Crystal record: Ca3Cd2P4 (C2/m)

Ca3Cd2P4 was modelled from Sr3Zn2P4 (C2/m; itself a constructed crystal) by replacing Sr by Ca, then replacing Zn by Cd.

Method
Our DFT code relaxed the cell in r2SCAN, with our DFT code's soft PAW datasets, plane waves to 500 eV, Gaussian smearing of 0.1 eV. A copy was also relaxed with PBEsol (our DFT code) and the machine-learned potential SevenNet-0.

Computing times, on virtual CPUs of a shared AMD EPYC server
Method | k-points | One run
r2SCAN (our DFT code) | 9×6×9 | 2.8 min on 1 CPU
PBEsol (our DFT code) | 9×6×9 | 1.7 min on 1 CPU
MS-PBEl (VASP) | 9×6×9 | not given
r2SCAN+D3(BJ)-ATM (our DFT code) | 9×6×9 | 44 s on 2 CPUs
HSE06 (our DFT code) | 9×6×9 | 86 s on 12 CPUs
HSE12s+SOC (our DFT code) | 9×6×9 | 7 min on 16 CPUs
SevenNet-0 | n/a | under 1 s on 1 CPU
One run is the wall time to compute the 9-atom cell from scratch, at fixed geometry with those k-points, plus any analysis of its bands, orbitals and charges, which differs between methods.

The formation energy's elemental references include orthorhombic P.

Structure
The crystal is monoclinic (C2/m). Its primitive cell in JSON:
{"lattice_angstrom": [[0.0, 4.2338, 0.0], [-2.5883, 0.0, 6.1938], [7.6788, -2.1169, -0.034]], "species": ["P", "P", "P", "P", "Cd", "Cd", "Ca", "Ca", "Ca"], "fractional": [[0.209, 0.2189, 0.418], [0.791, 0.7811, 0.582], [0.504, 0.3351, 0.0079], [0.496, 0.6649, 0.9921], [0.3339, 0.0271, 0.6677], [0.6661, 0.9729, 0.3323], [0.0, 0.0, 0.0], [0.1427, 0.5636, 0.2855], [0.8573, 0.4364, 0.7145]]}

Stability
At 0 K, r2SCAN finds no imaginary vibration at the zone centre.

Properties
Property | r2SCAN | PBEsol | SevenNet-0
Formation energy (eV/atom) | −0.920 | −0.801 | −0.806
Volume per atom (Å³) | 22.33 | 21.50 | 22.70
Bulk modulus (GPa) | n/a | 58 | 54
Shear modulus (GPa) | n/a | 33 | 19
Debye temperature from elasticity (K) | n/a | 342 | 264
Highest TO phonon at Γ (cm⁻¹) | 402 | 394 | 375

It has no band gap in r2SCAN.